Relaxed structures from a DFT study of As on Si's site next to a vacancy of Si in Si (Fd-3m)

They can include metastable forms and reference structures, such as a clean host or a free molecule. Learned potentials proposed many of the starting structures, and made any amorphous part.

A periodic cell (AsSi254, charge -1), relaxed in DD-r2SCAN (8.5% exact exchange):
255
Lattice="-10.8755 10.8755 10.8755 10.8755 -10.8755 10.8755 10.8755 10.8755 -10.8755" pbc="T T T"
Si 9.523 6.796 -6.796
Si 9.523 12.225 -6.8
Si 6.814 14.921 -6.76
Si 10.882 5.438 -5.43
Si 8.154 8.153 -5.442
Si 10.88 10.869 -5.441
Si 8.17 13.564 -5.424
Si 14.956 4.093 -4.052
Si 6.795 6.793 -4.08
Si 12.243 6.797 -4.062
Si 9.511 9.514 -4.082
Si 6.794 12.222 -4.073
Si 10.877 2.72 -2.719
Si 16.319 2.778 -2.652
Si 8.156 5.432 -2.721
Si 13.607 5.456 -2.681
Si 5.435 8.151 -2.718
Si 10.867 8.157 -2.721
Si 2.718 10.871 -2.72
Si 8.15 10.867 -2.716
Si 5.434 13.592 -2.724
Si 14.956 1.358 -1.358
Si 6.793 4.045 -1.392
Si 12.237 4.076 -1.354
Si 4.074 6.787 -1.362
Si 9.514 6.792 -1.357
Si 1.36 9.513 -1.358
Si 6.794 9.508 -1.354
Si 12.21 9.535 -1.366
Si 4.079 12.233 -1.361
Si 9.501 12.241 -1.364
Si 16.318 0.001 0.002
Si 2.713 2.713 -0.018
Si 8.158 2.716 -0.008
Si 13.595 2.707 -0.001
Si 5.439 5.417 -0.018
Si 10.885 5.444 0.004
Si 2.718 8.151 0.002
Si 8.155 8.151 0.004
Si 0.011 10.874 -0.001
Si 5.437 10.874 0.003
Si 10.852 10.887 -0.005
Si 2.723 13.601 -0.006
Si 4.077 4.067 1.349
Si -1.348 20.392 1.349
Si 4.07 -1.351 1.352
Si 14.954 -1.359 1.362
Si 1.339 1.379 1.356
Si 6.796 1.354 1.351
Si 12.229 1.353 1.357
Si 17.67 1.365 1.366
Si 9.518 4.077 1.356
Si 14.938 4.071 1.358
Si 1.353 6.8 1.366
Si 6.794 6.785 1.355
Si 12.254 6.798 1.369
Si -1.353 9.531 1.358
Si 4.078 9.515 1.362
Si 9.512 9.516 1.364
Si 1.366 12.241 1.357
Si 6.795 12.239 1.362
Si 4.082 14.96 1.356
Si 1.365 17.674 1.351
Si 5.43 -2.712 2.718
Si 10.868 -2.72 2.723
Si 16.312 -2.722 2.72
Si 2.707 0.011 2.715
Si 8.15 -0.007 2.719
Si 13.588 -0.004 2.723
Si 19.037 -0.003 2.71
Si 5.438 2.712 2.715
Si 10.867 2.707 2.719
Si 16.312 2.724 2.726
Si -0.033 2.752 2.717
Si 2.721 5.433 2.71
Si 8.157 5.433 2.72
Si 13.599 5.413 2.733
Si -0.006 8.157 2.726
Si 5.44 8.158 2.72
Si 10.88 8.153 2.713
Si -2.695 10.87 2.733
Si 2.722 10.881 2.723
Si 8.156 10.881 2.725
Si 0.011 13.603 2.719
Si 5.439 13.601 2.723
Si -2.715 16.312 2.72
Si 2.725 16.32 2.719
Si 0.006 19.031 2.715
Si 4.084 -4.077 4.085
Si 9.513 -4.081 4.089
Si 14.943 -4.077 4.089
Si 1.367 -1.365 4.08
Si 6.796 -1.366 4.085
Si 12.226 -1.362 4.087
Si 17.675 -1.361 4.073
Si 9.508 1.349 4.081
Si 4.083 1.351 4.08
Si 14.951 1.358 4.077
Si 1.369 4.071 4.076
Si 6.797 4.071 4.079
Si 12.223 4.067 4.074
Si -1.327 6.78 4.115
Si 4.079 6.795 4.073
Si 9.518 6.798 4.076
Si 1.36 9.518 4.077
Si 6.796 9.527 4.089
Si -1.349 12.247 4.074
Si 4.08 12.244 4.087
Si 1.369 14.962 4.081
Si 2.725 -2.72 5.447
Si 5.439 -0.007 5.447
Si 16.31 -0.005 5.434
Si 2.725 2.714 5.434
Si 8.156 2.712 5.445
Si 13.589 2.716 5.436
Si 5.44 5.439 5.434
Si 10.882 5.436 5.431
Si 16.305 5.422 5.405
Si -2.704 8.164 5.405
Si 2.724 8.159 5.434
Si 8.161 8.161 5.438
Si 0.002 10.88 5.436
Si -2.718 13.588 5.431
Si 5.442 -5.433 5.454
Si 10.868 -5.443 5.456
Si 8.151 -2.723 5.455
Si 13.571 -2.724 5.46
Si 10.863 -0.007 5.452
Si 0.03 5.424 5.451
Si 5.443 10.898 5.459
Si 2.726 13.606 5.452
Si 12.316 6.809 6.697
Si -4.091 12.153 6.697
Si 9.499 -6.781 6.833
Si 6.791 -4.073 6.827
Si 12.197 -4.076 6.837
Si 4.082 -1.363 6.815
Si 9.501 -1.362 6.824
Si 14.952 -1.364 6.797
Si 1.357 1.361 6.793
Si 6.797 1.351 6.813
Si 12.233 1.356 6.797
Si -1.354 4.072 6.797
Si 4.079 4.083 6.794
Si 9.52 4.08 6.796
Si 14.957 4.077 6.787
Si -4.071 6.789 6.754
Si 1.372 6.8 6.803
Si 6.801 6.799 6.796
Si -1.359 9.512 6.787
Si 4.082 9.517 6.797
Si 9.532 9.523 6.788
Si 1.362 12.236 6.797
Si 6.794 12.272 6.837
Si -1.362 14.949 6.796
Si -2.723 5.441 8.139
Si 13.598 5.443 8.131
Si -5.428 8.147 8.118
Si 10.927 8.149 8.099
Si -2.725 10.872 8.131
Si -5.431 13.543 8.099
Si 10.876 -8.158 8.157
Si 8.136 -5.418 8.216
Si 13.583 -5.449 8.159
Si 5.434 -2.716 8.196
Si 10.816 -2.725 8.224
Si 2.711 0.007 8.155
Si 8.138 -0.014 8.195
Si -0.001 2.719 8.159
Si 5.437 2.727 8.155
Si 10.874 2.717 8.157
Si 2.727 5.444 8.16
Si 8.162 5.438 8.155
Si 0.002 8.159 8.152
Si 5.443 8.159 8.157
Si 2.723 10.876 8.155
Si 8.167 10.887 8.159
Si 9.505 -9.492 9.529
Si 12.21 -6.787 9.529
Si 4.059 1.384 9.509
Si 9.518 1.357 9.521
Si -4.082 4.084 9.505
Si 1.352 4.093 9.512
Si 6.802 4.079 9.519
Si 12.239 4.086 9.503
Si -6.794 6.803 9.493
Si -1.366 6.8 9.505
Si 4.086 6.8 9.521
Si 9.548 6.801 9.483
Si -4.085 9.512 9.493
Si 1.361 9.515 9.515
Si 6.806 9.519 9.514
Si -6.801 12.22 9.484
Si -1.367 12.23 9.503
Si 6.754 -6.689 9.638
Si 4.088 -4.062 9.585
Si 9.408 -4.036 9.638
Si 6.78 -1.369 9.585
Si 8.139 -8.121 10.896
Si 10.839 -5.421 10.896
Si 2.695 -2.669 10.874
Si 5.388 0.024 10.874
Si -2.729 2.728 10.873
Si 2.707 2.742 10.871
Si 8.15 2.708 10.88
Si -5.441 5.445 10.865
Si -0.009 5.447 10.873
Si 5.443 5.439 10.88
Si 10.878 5.436 10.868
Si -8.155 8.159 10.86
Si -2.726 8.159 10.865
Si 2.719 8.157 10.878
Si 8.177 8.154 10.857
Si -5.441 10.873 10.86
Si -0.007 10.871 10.869
Si 5.443 -5.27 11.104
Si 7.989 -2.725 11.104
Si 6.796 1.34 12.244
Si 1.334 1.384 12.214
Si -1.371 4.089 12.235
Si 4.078 4.082 12.24
Si 9.517 4.076 12.232
Si -4.086 6.805 12.23
Si 1.355 6.798 12.237
Si 6.809 6.8 12.23
Si -1.366 9.512 12.231
Si 9.448 -6.73 12.271
As 4.152 -1.434 12.314
Si 6.483 -3.765 12.845
Si 2.699 0.019 13.534
Si -0.013 2.731 13.597
Si 5.44 2.714 13.589
Si -2.728 5.447 13.598
Si 2.713 5.438 13.6
Si 8.077 -5.358 13.669
Si 4.328 -4.127 14.673
Si 6.845 -1.61 14.673
Si 1.407 -1.382 14.921
Si 4.1 1.311 14.921
Si -1.352 1.358 14.963
Si -4.076 4.081 14.964
Si 1.36 4.071 14.963
Si 6.796 4.076 14.951
Si 2.882 -2.787 16.129
Si 5.505 -0.163 16.129
Si 0.032 -0.017 16.292
Si -2.714 2.726 16.332
Si 2.735 2.687 16.292
Si 5.432 5.433 16.313
Si 4.114 -1.396 17.58
Si 1.365 1.353 17.664
Si 4.071 4.062 17.663
Si 2.749 -0.03 18.973
Si 1.374 -1.356 20.36
Si 0.005 0.006 21.733

A periodic cell (AsSi254, charge +1), relaxed in r2SCAN:
255
Lattice="-10.8885 10.8885 10.8885 10.8885 -10.8885 10.8885 10.8885 10.8885 -10.8885" pbc="T T T"
Si 9.53 9.528 -9.526
Si 8.166 10.889 -8.167
Si 14.969 6.803 -6.801
Si 12.229 9.508 -6.779
Si 9.525 12.248 -6.801
Si 13.601 8.15 -5.433
Si 8.163 8.168 -5.448
Si 5.446 10.889 -5.442
Si 10.871 10.88 -5.433
Si 14.976 4.082 -4.082
Si 6.803 6.81 -4.091
Si 12.244 6.794 -4.075
Si 4.081 9.528 -4.081
Si 9.516 9.522 -4.075
Si 6.804 12.254 -4.082
Si 4.083 14.977 -4.078
Si 5.448 2.726 -2.724
Si 10.89 2.729 -2.721
Si 16.335 2.722 -2.719
Si 2.73 5.438 -2.713
Si 13.617 5.441 -2.721
Si 8.18 5.458 -2.742
Si 5.451 8.168 -2.721
Si 10.89 8.168 -2.721
Si 2.723 10.887 -2.717
Si 8.163 10.895 -2.721
Si 5.444 13.614 -2.719
Si 2.719 16.338 -2.718
Si 9.53 1.362 -1.362
Si 14.974 1.36 -1.36
Si 6.823 4.101 -1.392
Si 12.26 4.082 -1.362
Si 4.083 6.809 -1.362
Si 9.532 6.811 -1.364
Si 14.973 6.8 -1.353
Si 1.363 9.523 -1.357
Si 6.803 9.538 -1.362
Si 4.081 12.253 -1.36
Si 9.522 12.251 -1.353
Si 1.398 4.081 -1.323
Si 12.244 9.522 -1.346
Si 0.014 0.002 0.013
Si 10.881 0.009 0.009
Si 13.615 2.72 0.003
Si 8.177 2.765 -0.009
Si 0.012 5.434 0.013
Si 5.486 5.456 -0.009
Si 10.91 5.458 -0.011
Si 2.73 8.159 0.009
Si 8.18 8.188 -0.011
Si 5.442 10.893 0.003
Si 2.712 13.612 -0.007
Si 5.426 0.067 0.061
Si 2.788 2.705 0.061
Si 9.559 4.101 1.346
Si 6.822 6.838 1.346
Si 4.078 -1.34 1.394
Si 9.491 -1.324 1.366
Si 1.382 1.356 1.394
Si 12.254 1.362 1.365
Si 17.695 1.358 1.358
Si 6.793 1.497 1.376
Si -1.36 4.079 1.368
Si 4.218 4.071 1.376
Si 14.974 4.081 1.366
Si 1.398 6.769 1.366
Si 12.259 6.809 1.365
Si -1.346 9.513 1.361
Si 4.083 9.532 1.365
Si 9.531 9.538 1.365
Si 1.358 12.25 1.359
Si 6.802 12.253 1.366
Si -1.361 14.972 1.361
Si 4.079 14.973 1.358
Si 1.361 17.697 1.363
Si 5.44 -2.721 2.728
Si 10.866 -2.699 2.729
Si 16.332 -2.722 2.722
Si 13.613 -0.002 2.724
Si 8.107 0.066 2.742
Si 0.001 2.718 2.728
Si 10.892 2.726 2.721
Si 16.335 2.721 2.726
Si -2.72 5.445 2.725
Si 2.788 5.385 2.742
Si 13.615 5.444 2.727
Si 8.177 5.455 2.683
Si 0.023 8.144 2.729
Si 5.447 8.171 2.721
Si 10.889 8.168 2.718
Si -2.713 10.879 2.724
Si 2.719 10.891 2.724
Si 8.165 10.893 2.727
Si 0 13.611 2.722
Si 5.442 13.613 2.726
Si 2.722 16.333 2.721
Si -0.007 19.048 2.724
Si 2.708 -0.013 2.786
Si 6.792 4.07 3.95
As 4.181 1.46 3.988
Si 9.518 -4.074 4.088
Si 14.97 -4.081 4.083
Si 12.249 -1.36 4.086
Si 17.692 -1.359 4.081
Si 6.774 -1.34 4.091
Si 9.534 1.363 4.084
Si 14.972 1.36 4.087
Si -4.082 4.089 4.089
Si 1.382 4.053 4.09
Si 12.253 4.082 4.085
Si -1.352 6.797 4.088
Si 4.084 6.812 4.084
Si 9.53 6.808 4.085
Si -4.079 9.524 4.085
Si 1.361 9.528 4.086
Si 6.803 9.532 4.085
Si -1.36 12.248 4.083
Si 4.082 12.251 4.087
Si 1.363 14.971 4.081
Si -1.367 17.689 4.084
Si 5.447 -5.444 5.447
Si 10.887 -5.439 5.449
Si 8.155 -2.707 5.445
Si 13.611 -2.724 5.449
Si 10.89 -0.002 5.449
Si -2.722 2.726 5.447
Si 8.107 2.704 5.38
Si 13.613 2.723 5.449
Si 0.014 5.434 5.445
Si 5.426 5.385 5.38
Si 10.881 5.437 5.438
Si -2.717 8.165 5.449
Si 2.719 8.169 5.449
Si 8.159 8.159 5.438
Si 13.608 8.164 5.446
Si -5.444 10.886 5.444
Si -0.003 10.89 5.449
Si 5.444 10.891 5.449
Si 10.885 10.887 5.446
Si -2.723 13.609 5.442
Si 2.722 13.613 5.447
Si 0.001 16.33 5.44
Si 5.382 -0.014 5.46
Si 2.708 2.661 5.46
Si -5.444 5.454 5.456
Si 9.542 -6.803 6.823
Si 6.806 -4.08 6.808
Si 12.251 -4.085 6.812
Si 4.059 -1.381 6.828
Si 9.525 -1.36 6.807
Si 1.341 1.338 6.828
Si 6.774 1.356 6.787
Si 12.249 1.361 6.807
Si -1.358 4.084 6.808
Si 4.078 4.052 6.787
Si 9.491 4.08 6.771
Si -4.081 6.82 6.823
Si 1.362 6.804 6.807
Si 6.802 6.769 6.771
Si 12.244 6.803 6.806
Si -6.806 9.528 6.808
Si -1.363 9.529 6.812
Si 4.082 9.527 6.807
Si 9.525 9.523 6.806
Si 1.361 12.248 6.807
Si -4.085 12.25 6.803
Si 6.81 12.25 6.811
Si -6.805 14.97 6.803
Si -1.357 14.97 6.797
Si 10.866 2.718 8.146
Si 5.439 8.144 8.146
Si 10.911 -8.171 8.191
Si 8.171 -5.443 8.171
Si 5.444 -2.729 8.176
Si 10.89 -2.724 8.171
Si 2.712 -0.009 8.186
Si 8.155 0.002 8.155
Si -0.007 2.723 8.176
Si 5.44 2.719 8.168
Si -2.722 5.45 8.171
Si 2.724 5.434 8.155
Si 8.155 5.434 8.157
Si -5.449 8.19 8.191
Si -0.003 8.168 8.171
Si 10.886 8.164 8.167
Si -2.729 10.897 8.176
Si 2.72 10.89 8.171
Si 8.171 10.886 8.17
Si 9.536 -9.53 9.538
Si 6.808 -6.805 9.53
Si 9.536 -4.087 9.534
Si 6.806 -1.361 9.527
Si 4.081 1.359 9.533
Si 9.518 1.359 9.521
Si -4.083 4.086 9.53
Si 1.361 4.084 9.527
Si 6.8 4.079 9.529
Si 12.234 4.086 9.515
Si -6.808 6.815 9.538
Si -1.366 6.814 9.534
Si 4.08 6.797 9.521
Si 9.523 6.801 9.521
Si -9.527 9.529 9.532
Si 1.356 9.529 9.532
Si 6.807 9.513 9.515
Si -6.804 12.251 9.523
Si -4.086 9.565 9.566
Si 8.168 -8.167 10.89
Si 5.447 -5.447 10.894
Si 2.728 -2.721 10.895
Si 8.171 -2.724 10.89
Si 0.001 0.007 10.895
Si 5.447 0 10.891
Si 10.887 -0.002 10.886
Si -2.726 2.726 10.894
Si 2.722 2.726 10.891
Si 8.167 2.722 10.889
Si -5.445 5.447 10.89
Si -0.003 5.45 10.89
Si 5.443 5.445 10.889
Si 10.886 5.445 10.886
Si -8.165 8.181 10.902
Si -2.733 8.179 10.901
Si 2.719 8.165 10.886
Si 8.167 8.164 10.886
Si 5.445 10.879 10.881
Si 1.346 6.821 12.25
Si 6.805 6.806 12.25
Si 4.083 9.525 12.247
Si 6.808 -4.083 12.252
Si 4.087 -1.359 12.253
Si 1.362 1.366 12.253
Si 6.81 1.358 12.251
Si -1.361 4.086 12.252
Si 4.079 4.089 12.251
Si -4.088 6.807 12.256
Si 5.447 -2.722 13.613
Si 2.721 0 13.611
Si -0.001 2.725 13.613
Si 5.442 2.721 13.611
Si -2.722 5.447 13.614
Si 8.163 5.441 13.61
Si 2.713 5.454 13.612
Si 4.086 -4.082 14.975
Si 1.361 -1.361 14.975
Si -1.36 1.364 14.975
Si 4.082 1.36 14.973
Si -4.078 4.085 14.978
Si 1.357 4.088 14.974
Si 6.803 4.081 14.971
Si -2.713 2.723 16.344
Si 2.719 2.723 16.333
Si 5.442 5.444 16.331
Si 1.361 1.361 17.696
Si 2.719 -0.002 19.055

A periodic cell (AsSi254, net moment 1 μB), relaxed in r2SCAN:
255
Lattice="-10.8885 10.8885 10.8885 10.8885 -10.8885 10.8885 10.8885 10.8885 -10.8885" pbc="T T T"
Si 9.534 9.534 -9.525
Si 10.89 8.169 -8.164
Si 8.17 10.897 -8.169
Si 9.528 6.806 -6.808
Si 12.242 9.52 -6.783
Si 8.165 8.176 -5.457
Si 13.607 8.157 -5.431
Si 5.443 10.887 -5.441
Si 10.879 10.885 -5.431
Si 14.973 4.084 -4.083
Si 6.803 6.817 -4.106
Si 12.246 6.798 -4.078
Si 4.08 9.522 -4.08
Si 9.519 9.525 -4.078
Si 6.805 12.252 -4.083
Si 4.081 14.974 -4.08
Si 8.187 5.466 -2.771
Si 10.876 2.725 -2.719
Si 16.334 2.722 -2.721
Si 2.728 5.437 -2.722
Si 13.611 5.439 -2.718
Si 5.446 8.155 -2.719
Si 10.889 8.168 -2.721
Si 8.161 10.889 -2.718
Si 5.443 13.612 -2.721
Si 2.723 16.339 -2.716
Si 9.501 1.374 -1.353
Si 6.835 4.114 -1.429
Si 12.247 4.081 -1.361
Si 4.095 6.779 -1.353
Si 9.528 6.807 -1.369
Si 14.971 6.798 -1.352
Si 1.369 9.509 -1.353
Si 6.802 9.525 -1.361
Si 4.08 12.247 -1.364
Si 9.519 12.249 -1.352
Si 1.365 14.973 -1.355
Si 1.399 4.069 -1.34
Si 12.241 9.52 -1.343
Si 0.018 0.003 0.008
Si 10.857 0.017 0.008
Si 16.331 0.005 0.003
Si 5.416 0.069 0.013
Si 2.791 2.694 0.013
Si 13.605 2.717 0
Si 8.125 2.763 -0.013
Si 0.031 5.427 0.009
Si 5.484 5.403 -0.013
Si 10.887 5.446 -0.005
Si 16.335 5.437 0.006
Si 2.739 8.136 0.008
Si 8.168 8.166 -0.005
Si 13.61 8.16 0.009
Si 0.007 10.875 0.001
Si 5.438 10.884 0
Si 10.882 10.889 0.009
Si 2.726 13.609 0.003
Si 8.158 13.613 0.006
Si 0.005 16.336 0.005
Si 6.523 1.691 1.348
Si 4.413 3.801 1.348
Si 9.519 4.092 1.349
Si 6.813 6.798 1.349
Si 14.964 -1.356 1.361
Si 4.08 -1.328 1.374
Si 9.414 -1.249 1.379
Si 1.394 1.358 1.374
Si 12.236 1.366 1.364
Si 17.696 1.369 1.361
Si -1.347 4.077 1.365
Si 14.969 4.076 1.363
Si 1.472 6.693 1.379
Si 12.247 6.801 1.365
Si -1.318 9.484 1.366
Si 4.088 9.515 1.364
Si 9.523 9.525 1.365
Si 1.366 12.243 1.361
Si 6.797 12.248 1.363
Si -1.356 14.972 1.363
Si 4.09 14.974 1.361
Si 1.367 17.701 1.364
Si 5.436 -2.704 2.723
Si 10.82 -2.654 2.719
Si 16.328 -2.715 2.72
Si 13.601 0.005 2.723
Si 7.974 0.198 2.699
Si 0.018 2.715 2.723
Si 10.871 2.73 2.72
Si 16.333 2.722 2.729
Si 2.92 5.252 2.699
Si -2.712 5.438 2.724
Si 8.169 5.448 2.719
Si 13.606 5.436 2.723
Si 0.068 8.098 2.719
Si 5.452 8.149 2.72
Si 10.889 8.167 2.724
Si -2.696 10.862 2.719
Si 2.726 10.879 2.723
Si 8.157 10.885 2.723
Si 0.006 13.607 2.72
Si 5.444 13.611 2.729
Si -2.722 16.334 2.72
Si 2.73 16.337 2.72
Si 2.722 0 2.778
As 4.185 1.464 4.011
Si 4.085 -4.076 4.086
Si 9.509 -4.059 4.084
Si 14.962 -4.074 4.078
Si 17.693 -1.351 4.076
Si 6.765 -1.303 4.075
Si 12.231 -1.349 4.084
Si -1.354 1.364 4.086
Si 9.486 1.383 4.073
Si 14.967 1.36 4.088
Si 1.419 4.044 4.075
Si -4.08 4.086 4.089
Si 6.834 4.112 4.096
Si 12.241 4.08 4.085
Si -1.337 6.787 4.084
Si 4.105 6.764 4.073
Si 9.529 6.807 4.087
Si 14.971 6.797 4.079
Si -4.073 9.517 4.079
Si 1.372 9.509 4.084
Si 6.801 9.519 4.085
Si -1.353 12.241 4.078
Si 4.082 12.245 4.088
Si 9.519 12.25 4.079
Si 1.371 14.971 4.076
Si 5.446 -5.439 5.447
Si 10.879 -5.43 5.442
Si 8.145 -2.684 5.431
Si 13.6 -2.717 5.442
Si 10.861 0.012 5.432
Si -2.717 2.724 5.447
Si 13.605 2.722 5.449
Si 0.037 5.423 5.431
Si 10.881 5.439 5.449
Si 2.734 8.14 5.432
Si -2.709 8.158 5.442
Si 8.161 8.159 5.449
Si 13.608 8.156 5.435
Si 0.004 10.878 5.442
Si 5.443 10.883 5.449
Si 10.878 10.886 5.435
Si -2.719 13.606 5.432
Si 2.721 13.61 5.448
Si 0.009 16.332 5.432
Si 5.387 -0.004 5.477
Si 2.717 2.665 5.477
Si 8.149 2.733 5.453
Si -5.444 5.449 5.451
Si 5.454 5.428 5.453
Si 9.537 -6.802 6.813
Si 6.806 -4.069 6.802
Si 12.249 -4.084 6.808
Si 4.062 -1.375 6.838
Si 9.521 -1.355 6.806
Si 1.346 1.34 6.838
Si 6.785 1.362 6.806
Si 12.236 1.359 6.803
Si -1.347 4.085 6.802
Si 4.084 4.063 6.806
Si 9.522 4.084 6.82
Si -4.081 6.816 6.813
Si 1.366 6.8 6.806
Si 6.805 6.8 6.82
Si 12.246 6.802 6.806
Si -1.363 9.528 6.808
Si 4.081 9.515 6.803
Si 9.524 9.525 6.806
Si -4.084 12.249 6.792
Si 1.355 12.247 6.809
Si 6.807 12.248 6.809
Si -1.35 14.97 6.783
Si -5.443 13.612 8.149
Si 10.908 -8.168 8.177
Si 8.174 -5.437 8.166
Si 5.445 -2.729 8.181
Si 10.888 -2.723 8.166
Si 2.713 -0.009 8.197
Si 8.157 0.001 8.166
Si 13.604 -0.007 8.166
Si -0.007 2.724 8.181
Si 5.442 2.721 8.182
Si 10.889 2.721 8.176
Si 2.722 5.436 8.166
Si 8.166 5.444 8.181
Si -2.716 5.452 8.166
Si -5.446 8.186 8.177
Si -0.001 8.167 8.166
Si 5.442 8.168 8.176
Si 10.886 8.164 8.167
Si -2.73 10.895 8.166
Si 2.714 10.883 8.166
Si 8.172 10.89 8.172
Si 9.539 -9.527 9.534
Si 6.809 -6.803 9.525
Si 9.546 -4.093 9.536
Si 6.812 -1.366 9.536
Si 4.082 1.36 9.543
Si 9.527 1.354 9.531
Si -4.081 4.088 9.525
Si 1.355 4.09 9.536
Si 6.804 4.083 9.54
Si -6.805 6.817 9.534
Si -1.371 6.825 9.536
Si 4.075 6.806 9.531
Si 9.529 6.807 9.535
Si 1.342 9.536 9.536
Si 6.806 9.532 9.534
Si -4.098 9.566 9.548
Si -6.828 12.228 9.471
Si 4.08 12.247 9.525
Si 8.173 -8.162 10.888
Si 8.18 -2.733 10.893
Si 5.449 -0.005 10.896
Si 2.717 2.727 10.896
Si 8.171 2.718 10.895
Si 5.44 5.449 10.895
Si -5.441 5.451 10.888
Si -0.012 5.458 10.893
Si -8.164 8.185 10.897
Si -2.74 8.198 10.897
Si 2.708 8.174 10.89
Si 8.169 8.172 10.894
Si 6.812 -4.091 12.252
Si 4.085 -1.365 12.254
Si 6.818 1.349 12.255
Si 1.356 1.363 12.254
Si -1.369 4.091 12.252
Si 4.071 4.096 12.255
Si -4.09 6.82 12.253
Si 1.317 6.849 12.255
Si 6.805 6.811 12.252
Si 5.448 -2.73 13.611
Si 2.722 0 13.61
Si -0.008 2.727 13.611
Si 5.444 2.723 13.608
Si -2.729 5.455 13.613
Si 2.695 5.471 13.607
Si 1.361 -1.36 14.97
Si 4.083 1.362 14.967
Si -4.081 4.087 14.977
Si 1.35 4.094 14.968
Si 6.805 4.084 14.966
Si 5.448 -0.006 16.322
Si -2.718 2.723 16.34
Si 2.716 2.726 16.322
Si 5.439 5.448 16.321
Si 4.083 -1.371 17.676
Si 1.35 1.361 17.676
Si 4.082 4.083 17.681
Si 2.706 -0.016 19.016
Si 1.361 -1.36 20.41
